Relaxed crystal structures

Au7Sn2C (P42/mmc), relaxed in r2SCAN:
{"group": "P4_2/mmc", "cell": {"a": 11.788, "c": 2.771}, "sites": [["Au", "2c", 0, 0.5, 0], ["Au", "4l", 0.151, 0, 0.5], ["Au", "8q", 0.3077, 0.1454, 0], ["Sn", "4m", 0.2439, 0.5, 0], ["C", "2b", 0.5, 0.5, 0]]}

Au7Sn2C (P-1), relaxed in r2SCAN:
{"group": "P-1", "cell": {"a": 4.875, "b": 4.874, "c": 74.456, "alpha": 93.69, "beta": 88.68, "gamma": 120.27}, "sites": [["C", "2i", 0.1667, 0.3332, 0], ["C", "2i", 0.6667, 0.3332, 0], ["C", "2i", 0.1668, 0.8333, 0], ["C", "2i", 0.6667, 0.8333, 0], ["Sn", "2i", -0.1594, -0.2194, 0.0539], ["Au", "2i", 0.1729, 0.4437, 0.0486], ["Au", "2i", 0.5049, 1.1087, 0.0486], ["Au", "2i", 0.9481, 0.1589, 0.0872], ["Au", "2i", 0.2786, 0.8289, 0.0891], ["Au", "2i", 0.6163, 0.4975, 0.0889], ["Au", "2i", 0.2259, -0.4907, 0.1228], ["Sn", "2i", -0.4345, 0.1767, 0.1231], ["Au", "2i", 0.899, 0.8548, 0.1351], ["Au", "2i", 0.7297, 0.0755, 0.1686], ["Sn", "2i", 0.0703, 0.7447, 0.1724], ["Au", "2i", 0.3922, 0.393, 0.1581], ["Au", "2i", 0.2564, 0.0128, 0.2091], ["Au", "2i", -0.0769, 0.3417, 0.2055], ["Au", "2i", 0.5892, 0.6681, 0.2005], ["Au", "2i", 0.6942, 0.2152, 0.2441], ["Au", "2i", 0.0295, 0.8918, 0.2489], ["Sn", "2i", 0.364, 0.5439, 0.2365], ["Au", "2i", 0.4936, -0.1969, 0.2934], ["Au", "2i", 0.1694, 0.1377, 0.2859], ["Sn", "2i", 0.8443, 0.4673, 0.2801], ["Au", "2i", 0.9252, 0.0484, 0.3236], ["Au", "2i", 0.2518, 0.7207, 0.3298], ["Au", "2i", 0.5897, 0.3673, 0.3174], ["Sn", "2i", 0.4013, 0.024, 0.3672], ["Au", "2i", 0.0643, 0.3424, 0.3614], ["Au", "2i", 0.7196, 0.6563, 0.3538], ["Sn", "2i", 0.5414, -0.3919, 0.4111], ["Au", "2i", 0.2028, 0.9286, 0.4033], ["Au", "2i", -0.1286, 0.256, 0.3983], ["Au", "2i", 0.3755, 0.1887, 0.4421], ["Au", "2i", 0.0411, 0.5179, 0.4374], ["Au", "2i", 0.7089, 0.8621, 0.4474], ["Au", "2i", 0.4762, -0.2711, 0.4877], ["Sn", "2i", -0.1749, 0.3925, 0.4743], ["Au", "2i", 0.1462, 0.0564, 0.4796]]}

Au7Sn2 (C2/c), no spin, relaxed in r2SCAN:
{"group": "C2/c", "cell": {"a": 9.025, "b": 5.509, "c": 13.806, "beta": 90.95}, "sites": [["Au", "4e", 0, 0.1352, 0.25], ["Au", "8f", 0.0019, 0.1716, 0.9224], ["Au", "8f", 0.165, 0.3258, 0.7597], ["Au", "8f", 0.1747, 0.3147, 0.4103], ["Sn", "8f", 0.1503, 0.3629, 0.0901]]}

Au7Sn2C (P-1), relaxed in r2SCAN:
{"group": "P-1", "cell": {"a": 4.947, "b": 4.926, "c": 72.789, "alpha": 91.12, "beta": 91.81, "gamma": 120.14}, "sites": [["C", "2i", 0.1665, 0.3333, 0], ["C", "2i", 0.6667, 0.3333, 0], ["C", "2i", 0.1665, 0.8331, 0], ["C", "2i", 0.6666, 0.8332, 0], ["Sn", "2i", 0.7384, 0.9002, 0.0531], ["Au", "2i", 0.0712, 0.5677, 0.0507], ["Au", "2i", 0.4043, 0.2342, 0.0504], ["Sn", "2i", 0.1447, 0.6679, 0.0937], ["Au", "2i", 0.4745, 0.3305, 0.0907], ["Au", "2i", 0.8087, -0.002, 0.0915], ["Sn", "2i", 0.5124, 0.3704, 0.129], ["Au", "2i", 0.8481, 0.0387, 0.1324], ["Au", "2i", 0.184, 0.709, 0.134], ["Sn", "2i", -0.1066, 0.0958, 0.1702], ["Au", "2i", 0.2307, -0.2353, 0.1763], ["Au", "2i", 0.572, 0.443, 0.1809], ["Sn", "2i", 0.3905, 0.0495, 0.2128], ["Au", "2i", 0.7309, -0.2758, 0.2192], ["Au", "2i", 0.0692, 0.3975, 0.2228], ["Sn", "2i", -0.1076, 0.0148, 0.2552], ["Au", "2i", 0.2314, 0.6875, 0.2608], ["Au", "2i", 0.5682, 0.3575, 0.2647], ["Sn", "2i", 0.3878, -0.0336, 0.2972], ["Au", "2i", 0.7263, 0.6384, 0.3024], ["Au", "2i", 0.0648, 0.3109, 0.3073], ["Sn", "2i", -0.1256, -0.0993, 0.3393], ["Au", "2i", 0.213, 0.5722, 0.3458], ["Au", "2i", 0.5457, 0.2363, 0.3474], ["Au", "2i", 0.5679, -0.0802, 0.3812], ["Au", "2i", -0.0984, 0.5901, 0.3812], ["Au", "2i", 0.2314, 0.2541, 0.3811], ["Au", "2i", 0.2609, -0.0563, 0.4152], ["Au", "2i", -0.072, 0.2766, 0.4153], ["Au", "2i", 0.5951, 0.6108, 0.4153], ["Au", "2i", -0.0433, -0.0338, 0.4493], ["Au", "2i", 0.2896, 0.6326, 0.4491], ["Au", "2i", 0.623, 0.2992, 0.4491], ["Au", "2i", 0.6519, -0.0112, 0.4831], ["Au", "2i", -0.0145, 0.6553, 0.4831], ["Au", "2i", 0.3191, 0.3222, 0.4831]]}

Au7Sn2C (P-31m), relaxed in r2SCAN:
{"group": "P-31m", "cell": {"a": 5.925, "c": 6.233}, "sites": [["C", "1a", 0, 0, 0], ["Au", "6k", 0.331, 0, 0.1761], ["Au", "1b", 0, 0, 0.5], ["Sn", "2d", "1/3", "2/3", 0.5]]}

Au7Sn2C (P-3), relaxed in r2SCAN:
{"group": "P-3", "cell": {"a": 5.052, "c": 18.266}, "sites": [["C", "2c", 0, 0, 0.0337], ["Au", "2c", 0, 0, 0.1435], ["Sn", "2d", "1/3", "2/3", 0.1443], ["Au", "2d", "2/3", "1/3", 0.1556], ["Au", "6g", 0.3238, -0.0053, 0.2822], ["Au", "2c", 0, 0, 0.4208], ["Au", "2d", "1/3", "2/3", 0.4123], ["Sn", "2d", "2/3", "1/3", 0.4326]]}

Au7Sn2C (C2/m), relaxed in r2SCAN:
{"group": "C2/m", "cell": {"a": 7.58, "b": 4.379, "c": 70.79, "beta": 92.04}, "sites": [["Au", "4i", 0.0072, 0, 0.5225], ["Au", "4i", 0.0216, 0, 0.5674], ["Au", "4i", 0.036, 0, 0.6124], ["Au", "4i", 0.0506, 0, 0.6575], ["Au", "4i", 0.0652, 0, 0.7026], ["Au", "4i", 0.0829, 0, 0.7578], ["Au", "4i", 0.0961, 0, 0.7983], ["Au", "4i", 0.1092, 0, 0.838], ["Au", "4i", 0.1224, 0, 0.8775], ["Au", "4i", 0.1357, 0, 0.9176], ["Au", "4i", 0.2628, 0, 0.2807], ["Au", "4i", 0.2779, 0, 0.3275], ["Au", "4i", 0.2925, 0, 0.3726], ["Au", "4i", 0.3069, 0, 0.4176], ["Au", "4i", 0.3213, 0, 0.4625], ["Au", "4i", 0.3357, 0, 0.5075], ["Au", "4i", 0.3501, 0, 0.5524], ["Au", "4i", 0.3646, 0, 0.5974], ["Au", "4i", 0.379, 0, 0.6424], ["Au", "4i", 0.3937, 0, 0.6876], ["Au", "4i", 0.4803, 0, 0.9531], ["Sn", "4i", 0.1909, 0, 0.0615], ["Sn", "4i", 0.2176, 0, 0.1422], ["Sn", "4i", 0.2439, 0, 0.222], ["Sn", "4i", 0.4099, 0, 0.7382], ["Sn", "4i", 0.436, 0, 0.8179], ["Sn", "4i", 0.4627, 0, 0.8981], ["C", "4g", 0, 0.3329, 0], ["C", "8j", 0.1667, 0.1665, 0]]}

Au7Sn2C (P-1), relaxed in r2SCAN:
{"group": "P-1", "cell": {"a": 4.961, "b": 4.962, "c": 70.983, "alpha": 93.8, "beta": 88.85, "gamma": 119.91}, "sites": [["C", "2i", 0.1666, 0.3333, 0], ["C", "2i", 0.6668, 0.3334, 0], ["C", "2i", 0.1666, 0.8333, 0], ["C", "2i", 0.6667, 0.8334, 0], ["Sn", "2i", 0.4786, 0.2402, 0.0542], ["Au", "2i", 0.8131, 0.9068, 0.052], ["Au", "2i", 0.146, 0.573, 0.0518], ["Sn", "2i", -0.1322, 0.0111, 0.0957], ["Au", "2i", 0.1987, 0.6727, 0.093], ["Au", "2i", 0.5322, 0.3392, 0.0935], ["Sn", "2i", 0.2201, -0.281, 0.1326], ["Au", "2i", 0.8884, 1.0582, 0.1367], ["Au", "2i", 0.5551, 0.3917, 0.1359], ["Sn", "2i", -0.4036, -0.2493, 0.1785], ["Au", "2i", -0.0711, 0.4137, 0.1742], ["Au", "2i", 0.2621, 0.0775, 0.173], ["Sn", "2i", 0.9483, 0.4578, 0.2168], ["Au", "2i", 1.2816, 1.123, 0.2154], ["Au", "2i", 0.6158, 0.7918, 0.2179], ["Sn", "2i", 0.2987, 0.1464, 0.2551], ["Au", "2i", 0.6344, 0.8232, 0.2599], ["Au", "2i", 0.9652, 0.4861, 0.2585], ["Sn", "2i", 0.6168, 0.1379, 0.3037], ["Au", "2i", 0.9465, 0.7934, 0.2965], ["Au", "2i", 0.2789, 0.4543, 0.2941], ["Sn", "2i", -0.0421, -0.1681, 0.3367], ["Au", "2i", 0.293, 0.5083, 0.3452], ["Au", "2i", 0.6263, 0.1726, 0.3433], ["Au", "2i", 0.6412, -0.1198, 0.3791], ["Au", "2i", -0.0327, 0.5443, 0.3793], ["Au", "2i", 0.3033, 0.2068, 0.3792], ["Au", "2i", 0.312, -0.0883, 0.4139], ["Au", "2i", -0.0199, 0.2456, 0.4139], ["Au", "2i", 0.6462, 0.5804, 0.4139], ["Au", "2i", -0.0121, -0.0521, 0.4485], ["Au", "2i", 0.3213, 0.6144, 0.4484], ["Au", "2i", 0.6544, 0.281, 0.4482], ["Au", "2i", 0.6627, -0.0169, 0.4828], ["Au", "2i", -0.0043, 0.649, 0.4828], ["Au", "2i", 0.3297, 0.316, 0.4828]]}

Au2Sn (C2/m), no spin, relaxed in r2SCAN:
{"group": "C2/m", "cell": {"a": 8.306, "b": 4.819, "c": 7.361, "beta": 119.5}, "sites": [["Au", "4i", 0.0382, 0, 0.2582], ["Au", "4i", 0.3177, 0, 0.1241], ["Sn", "4i", 0.2788, 0, 0.6932]]}

Au2Sn (Cm), no spin, relaxed in r2SCAN:
{"group": "Cm", "cell": {"a": 6.507, "b": 4.847, "c": 4.914, "beta": 123.06}, "sites": [["Au", "2a", 0, 0, 0], ["Au", "2a", 0.2754, 0, 0.6852], ["Sn", "2a", 0.5341, 0, 0.3735]]}

Au7Sn2C (P-1), relaxed in r2SCAN:
{"group": "P-1", "cell": {"a": 4.855, "b": 4.865, "c": 75.837, "alpha": 90.74, "beta": 88.89, "gamma": 120.12}, "sites": [["C", "2i", 0.1668, 0.3334, 0], ["C", "2i", 0.6667, 0.3334, 0], ["C", "2i", 0.1668, 0.8334, 0], ["C", "2i", 0.6667, 0.8333, 0], ["Au", "2i", 0.5115, 0.4953, 0.0487], ["Au", "2i", -0.1565, 0.1609, 0.0466], ["Sn", "2i", 1.1765, 0.8287, 0.0525], ["Sn", "2i", 0.4336, 0.4621, 0.0868], ["Au", "2i", 0.7923, 0.1441, 0.0994], ["Au", "2i", 1.1107, 0.8012, 0.089], ["Au", "2i", 1.0346, 0.2699, 0.1352], ["Au", "2i", 0.3544, 0.9291, 0.128], ["Au", "2i", 0.6808, 0.5916, 0.1213], ["Au", "2i", 0.9128, 0.7121, 0.1568], ["Au", "2i", 0.5906, 0.0538, 0.1661], ["Sn", "2i", 0.2673, 0.3925, 0.1712], ["Sn", "2i", 0.5615, 0.0205, 0.2032], ["Au", "2i", 0.2223, 0.3589, 0.2083], ["Au", "2i", 0.8851, 0.7002, 0.2172], ["Au", "2i", 0.4301, 0.157, 0.2396], ["Au", "2i", 0.7472, 0.8181, 0.2527], ["Au", "2i", 1.0884, 0.4782, 0.2462], ["Au", "2i", 0.2941, 0.9155, 0.2751], ["Au", "2i", 0.9575, 0.2402, 0.2841], ["Sn", "2i", 0.6182, 0.5644, 0.2891], ["Sn", "2i", 0.9073, 0.2419, 0.3211], ["Au", "2i", 0.5849, 0.582, 0.3261], ["Au", "2i", 0.2649, 0.9229, 0.3358], ["Au", "2i", 0.4977, 0.0485, 0.3715], ["Au", "2i", 0.8184, 0.7067, 0.3642], ["Au", "2i", 0.1389, 0.3648, 0.3569], ["Au", "2i", 0.3704, 0.4902, 0.3925], ["Au", "2i", 0.0503, -0.1686, 0.4022], ["Sn", "2i", 0.7282, 0.1718, 0.4073], ["Sn", "2i", 0.0183, -0.1515, 0.4392], ["Au", "2i", 0.6792, 0.1729, 0.4444], ["Au", "2i", 0.3413, 0.4954, 0.4533], ["Au", "2i", 0.5601, -0.0597, 0.4819], ["Au", "2i", -0.102, 0.603, 0.4758], ["Au", "2i", 0.2199, 0.2659, 0.4888]]}
